Relaxed structures: ZnO/Mg0.25Cd0.125Zn0.625O on ZnO(10−10)

Each layer is strained to the substrate's lattice, and an alloy is one quasirandom cell.

Bulk Mg0.25Cd0.125Zn0.625O, strained in its (10-10) plane (2 Cd, 4 Mg, 16 O and 10 Zn atoms), relaxed in r2SCAN+rVV10:
32
Lattice="10.428 0 0 0 6.456 0 0 -3.228 5.7691" pbc="T T T"
O 0.627 1.633 0.947
O 5.913 1.63 0.921
Zn 9.092 1.621 0.933
Zn 3.907 1.636 0.957
O 0.684 4.819 0.967
Zn 3.826 4.829 0.98
Zn 9.149 4.805 0.977
O 5.799 4.855 1.12
O 3.159 0.028 1.775
Mg 1.216 0.01 1.876
Zn 6.555 0.031 1.905
O 8.548 -0.015 1.92
Mg 1.278 3.213 1.907
O 3.246 3.209 1.961
Zn 6.469 3.224 1.975
O 8.469 3.214 1.951
O 6.05 -0.085 3.764
Zn 9.155 -0.053 3.817
O 0.718 -0.013 3.796
Cd 3.873 0.001 3.795
O 0.714 3.235 3.795
Zn 9.175 3.232 3.813
O 5.773 3.354 3.793
Mg 3.813 3.237 3.851
Zn 1.242 -1.616 4.845
Mg 6.534 -1.623 4.806
O 8.506 -1.647 4.811
Zn 1.22 1.613 4.836
O 8.742 1.594 4.821
O 3.204 -1.712 4.91
O 3.205 1.72 4.902
Cd 6.56 1.669 4.878

A superlattice of the two layers (4 Cd, 8 Mg, 64 O and 52 Zn atoms), relaxed in r2SCAN:
128
Lattice="10.428 0 0 0 6.456 0 0 0 22.7221" pbc="T T T"
O 0.638 1.609 0.893
Zn 3.911 1.595 0.94
O 5.907 1.609 0.871
Zn 9.098 1.596 0.882
O 0.704 4.838 0.921
Zn 9.165 4.826 0.938
Zn 3.828 4.862 0.976
O 5.795 4.84 1.126
O 8.476 3.212 1.839
O 8.475 6.44 1.841
Zn 1.29 0.017 1.858
O 3.256 0.027 1.926
Zn 6.493 0.031 1.921
Zn 1.294 3.202 1.854
O 3.266 3.203 1.88
Zn 6.492 3.192 1.912
O 0.656 3.211 3.72
Zn 3.892 3.214 3.747
Zn 9.108 3.209 3.716
O 0.651 6.444 3.724
Zn 9.106 6.44 3.718
O 5.876 0.004 3.781
O 5.871 3.203 3.774
Zn 3.899 6.452 3.77
Zn 1.282 1.598 4.672
O 3.256 1.609 4.692
Zn 6.512 1.606 4.716
O 8.487 1.598 4.669
Zn 1.285 4.827 4.66
O 3.262 4.829 4.68
Zn 6.504 4.828 4.687
O 8.482 4.824 4.664
O 0.658 1.598 6.542
Zn 3.893 1.601 6.549
Zn 9.112 1.597 6.542
O 0.658 4.83 6.533
Zn 3.894 4.837 6.542
Zn 9.111 4.832 6.537
O 5.87 1.604 6.569
O 5.874 4.836 6.553
Zn 1.286 3.216 7.477
O 3.26 3.221 7.462
Zn 6.506 3.222 7.484
O 8.482 3.216 7.477
Zn 1.286 6.439 7.485
O 3.262 6.445 7.482
Zn 6.504 6.446 7.493
O 8.483 6.442 7.49
O 0.653 3.221 9.342
Zn 3.898 3.227 9.317
O 5.874 3.223 9.347
Zn 9.109 3.219 9.343
Zn 3.889 -0.001 9.351
O 5.87 0.007 9.357
Zn 9.111 0 9.362
O 0.658 6.454 9.356
Zn 1.282 1.616 10.301
O 3.261 1.63 10.257
Zn 6.497 1.619 10.297
O 8.475 1.614 10.305
Zn 1.279 4.832 10.294
O 3.256 4.825 10.252
Zn 6.504 4.84 10.268
O 8.482 4.833 10.294
Zn 3.896 1.652 12.12
Zn 3.893 4.814 12.115
O 5.872 4.846 12.124
O 0.65 1.639 12.168
O 5.881 1.624 12.176
Zn 9.107 1.639 12.17
O 0.65 4.823 12.162
Zn 9.109 4.818 12.157
O 3.157 0.004 12.878
Zn 6.565 6.443 13.046
Mg 1.214 0.002 13.063
Mg 1.282 3.233 13.095
O 3.249 3.235 13.127
Zn 6.483 3.256 13.117
O 8.552 6.453 13.125
O 8.474 3.232 13.16
Cd 3.854 0.008 14.92
O 5.78 3.382 14.938
O 6.03 6.345 14.905
O 0.717 3.248 14.975
Mg 3.829 3.259 15.011
Zn 9.177 3.256 15.01
Zn 9.165 6.425 15.009
O 0.733 6.455 14.978
Zn 1.236 1.632 16.005
O 8.727 1.613 15.996
O 3.225 1.733 16.049
Cd 6.541 1.664 15.995
Zn 1.25 4.845 16.019
Mg 6.54 4.838 15.976
O 8.506 4.833 15.995
O 3.213 4.758 16.068
O 0.695 1.605 17.903
Zn 3.839 1.613 17.905
Zn 9.155 1.595 17.911
O 0.641 4.865 17.89
Zn 3.911 4.868 17.887
O 5.915 4.857 17.853
Zn 9.103 4.863 17.878
O 5.812 1.632 18.027
O 3.172 3.262 18.722
Mg 1.231 3.245 18.814
Zn 6.553 3.258 18.844
Mg 1.293 6.452 18.823
Zn 6.474 0.001 18.893
O 8.472 0.003 18.871
O 8.547 3.227 18.853
O 3.255 6.449 18.888
O 0.716 0.009 20.699
Zn 9.176 0.019 20.727
O 5.788 0.124 20.718
O 6.045 3.148 20.706
O 0.731 3.223 20.726
Zn 9.162 3.198 20.745
Mg 3.836 0.017 20.769
Cd 3.868 3.233 20.757
Zn 1.252 1.601 21.744
Mg 6.548 1.602 21.726
O 8.513 1.594 21.714
O 8.743 4.843 21.734
Zn 1.237 4.859 21.743
O 3.209 1.495 21.849
Cd 6.561 4.901 21.832
O 3.221 4.979 21.847
